Relaxed point defects in MgHgZn2Te4 (I-4)

Each is one defect in a periodic cell, named by the atoms that it adds and removes. Nearby atoms may have rearranged, and its site needn't be the most stable one. Unless it was free, the lattice is the bulk crystal's, which may come from another functional.

One interstitial H atom (HHg6Mg6Te24Zn12, charge +1), loosely relaxed in r2SCAN+rVV10:
49
Lattice="3.1541 -9.4624 -6.2153 3.1541 9.4624 -6.2153 9.4624 -3.1541 6.2153" pbc="T T T"
Mg 6.314 -0.001 -12.389
Hg 6.31 -3.116 -9.327
Zn 9.451 -0.006 -9.273
Te 7.871 -4.858 -7.718
Te 4.728 -1.455 -7.695
Te 11.02 -1.425 -7.703
Te 7.9 1.442 -7.723
Te 4.733 4.856 -7.708
Zn 6.286 -6.308 -6.187
Mg 3.149 -3.152 -6.169
Mg 9.461 -3.171 -6.219
Zn 6.305 0.037 -6.206
Mg 9.44 3.146 -6.193
Mg 3.179 3.184 -6.165
Zn 6.32 6.299 -6.186
Te 4.871 -4.705 -4.655
Te 7.693 -1.649 -4.683
Te 11.228 1.638 -4.681
Te 4.891 7.909 -4.663
Te 7.713 -7.894 -4.633
Te 11.165 -4.668 -4.615
Te 14.047 -1.61 -4.649
Te 4.852 1.576 -4.644
Te 7.759 4.709 -4.648
Hg 9.871 -0.454 -3.511
Zn 6.208 3.235 -3.152
Hg 3.154 -6.308 -3.111
Hg 9.467 -6.325 -3.082
Hg 3.115 -0.01 -3.07
Hg 9.451 6.329 -3.074
Zn 6.3 -3.2 -3.038
Zn 12.666 -3.171 -3.043
Zn 12.642 3.154 -3.017
H 8.672 0.905 -2.221
Te 11.086 -8.019 -1.511
Te 7.868 -4.617 -1.492
Te 4.744 -1.729 -1.516
Te 1.549 1.714 -1.494
Te 11.058 4.602 -1.501
Te 11.109 -1.768 -1.423
Te 7.669 1.91 -1.303
Zn 9.507 -9.461 0.002
Zn 9.424 -3.189 0.054
Mg 6.214 -0.083 0.128
Zn 9.534 3.249 0.131
Te 10.881 -4.772 1.573
Te 8.035 -1.558 1.572
Te 10.902 1.549 1.574
Zn 9.47 -0.005 3.147

One interstitial H atom (HHg6Mg6Te24Zn12, atomic moments summing to 0.6 μB), relaxed in r2SCAN+rVV10:
49
Lattice="3.1541 -9.4624 -6.2153 3.1541 9.4624 -6.2153 9.4624 -3.1541 6.2153" pbc="T T T"
Hg 6.286 -3.133 -9.3
Zn 9.428 -0.013 -9.252
Hg 6.302 3.135 -9.318
Te 7.852 -4.851 -7.729
Te 4.715 -1.451 -7.706
Te 11.032 -1.444 -7.718
Te 7.889 1.434 -7.697
Te 4.729 4.851 -7.711
Zn 6.287 -6.316 -6.184
Mg 3.151 -3.162 -6.181
Mg 9.472 -3.184 -6.219
Zn 6.317 -0.024 -6.184
Mg 3.183 3.143 -6.177
Mg 9.48 3.128 -6.186
Zn 6.328 6.296 -6.193
Mg 3.168 9.435 -6.196
Te 7.725 -1.68 -4.709
Te 14.068 -1.626 -4.673
Te 11.27 1.612 -4.731
Te 7.769 4.694 -4.662
Te 4.887 7.894 -4.661
Te 7.684 -7.914 -4.609
Te 4.859 -4.72 -4.649
Te 11.176 -4.651 -4.596
Te 4.889 1.579 -4.643
Hg 9.662 -0.204 -3.249
Hg 9.45 -6.312 -3.096
Zn 6.314 -3.173 -3.08
Zn 12.664 -3.156 -3.05
Hg 3.142 0.002 -3.089
Zn 12.636 3.123 -3.067
Zn 6.235 3.229 -3.123
H 8.69 0.915 -2.176
Te 11.096 -8.022 -1.544
Te 7.86 -4.601 -1.499
Te 4.757 -1.726 -1.517
Te 1.549 1.711 -1.509
Te 11.059 4.572 -1.519
Te 11.149 -1.794 -1.437
Te 7.539 2.019 -1.183
Zn 9.523 -9.468 -0.017
Zn 9.476 -3.194 0.024
Mg 6.222 -0.053 0.12
Zn 9.49 3.245 0.116
Te 8.051 -1.563 1.54
Te 10.909 1.549 1.529
Te 10.902 -4.774 1.579
Hg 6.319 -3.142 3.12
Zn 9.486 0.003 3.11

One interstitial H atom (HHg12Mg12Te48Zn24, charge -1), loosely relaxed in r2SCAN+rVV10:
97
Lattice="-9.4624 -9.4624 -6.2153 9.4624 -9.4624 -6.2153 6.3083 -6.3083 12.4306" pbc="T T T"
Mg 0.01 -18.899 -12.393
Hg 0.096 -15.799 -9.246
Te -1.59 -14.028 -7.754
Te 4.729 -13.992 -7.818
Te 1.744 -17.347 -7.591
Zn 6.335 -12.578 -6.271
Mg 3.143 -22.05 -6.209
Zn 0.06 -18.85 -6.224
Mg -3.147 -15.739 -6.226
Zn -6.315 -12.574 -6.184
Zn -0.014 -12.578 -6.201
Mg 3.172 -9.462 -6.188
Mg 3.428 -15.567 -5.917
H 4.47 -14.364 -4.79
Te -1.45 -17.31 -4.68
Te 7.786 -14.154 -4.734
Te -1.45 -10.967 -4.682
Te 4.856 -11.047 -4.658
Te -4.89 -7.897 -4.673
Te 1.451 -7.882 -4.673
Te 4.903 -17.563 -4.647
Te 1.376 -14.157 -4.635
Te -7.741 -10.976 -4.626
Te 7.772 -7.9 -4.612
Zn 5.538 -15.135 -3.821
Zn -0.035 -15.752 -3.108
Hg -3.15 -12.621 -3.137
Zn 6.279 -9.474 -3.099
Zn -0.03 -9.394 -3.102
Hg -3.167 -6.287 -3.128
Hg 3.137 -6.255 -3.065
Hg 3.105 -18.999 -3.032
Hg 3.058 -12.564 -2.978
Hg 9.458 -12.612 -3.048
Zn -6.328 -9.394 -3.031
Te 7.707 -17.007 -1.619
Te 4.784 -20.638 -1.466
Te 1.551 -17.172 -1.531
Te -1.556 -14.31 -1.512
Te 4.751 -14.27 -1.471
Te -4.75 -10.914 -1.546
Te 1.491 -10.798 -1.47
Te 7.888 -10.838 -1.504
Te -1.581 -7.997 -1.513
Te 4.745 -8.005 -1.515
Te 1.531 -4.543 -1.5
Mg 6.375 -18.829 -0.051
Mg 0.008 -18.892 -0.005
Zn 3.167 -15.755 0.011
Zn 9.392 -15.843 -0.035
Zn -3.157 -15.732 0.023
Mg 0.027 -12.615 0.02
Mg 6.356 -12.572 0.027
Zn -3.089 -9.575 -0.004
Zn 3.138 -9.406 0.045
Mg 0.011 -6.316 0.021
Zn 3.19 -22.083 0.061
Te 1.711 -20.458 1.536
Te 8.007 -20.447 1.522
Te 4.601 -17.363 1.529
Te 10.899 -17.343 1.516
Te 8.031 -14.173 1.549
Te -4.586 -14.115 1.536
Te 10.864 -11.071 1.544
Te 4.585 -11.049 1.532
Te 4.576 -4.754 1.524
Te 1.733 -14.165 1.556
Te -1.632 -11.067 1.589
Te 1.684 -7.859 1.596
Zn 3.157 -18.901 3.101
Zn 9.451 -18.895 3.079
Hg -0.013 -15.733 3.147
Hg 6.294 -15.749 3.127
Hg 12.597 -15.713 3.081
Zn -3.144 -12.569 3.115
Zn 3.152 -12.586 3.128
Zn 9.441 -12.629 3.132
Hg 6.277 -9.44 3.122
Zn 3.119 -6.278 3.123
Hg -0.11 -9.338 3.32
Te 1.599 -17.477 4.693
Te 7.914 -17.465 4.693
Te -1.609 -14.018 4.716
Te 4.699 -14.021 4.711
Te 11.021 -14.027 4.722
Te 7.907 -11.151 4.69
Te 1.601 -11.146 4.696
Te 4.7 -7.704 4.702
Te 1.586 -4.867 4.727
Mg 3.131 -15.744 6.219
Zn 0.01 -12.579 6.237
Zn 6.325 -12.592 6.228
Mg 3.167 -9.446 6.228
Te 4.892 -10.991 7.753
Te 7.756 -7.88 7.75
Zn 6.302 -9.412 9.325
Te 4.769 -7.938 10.875
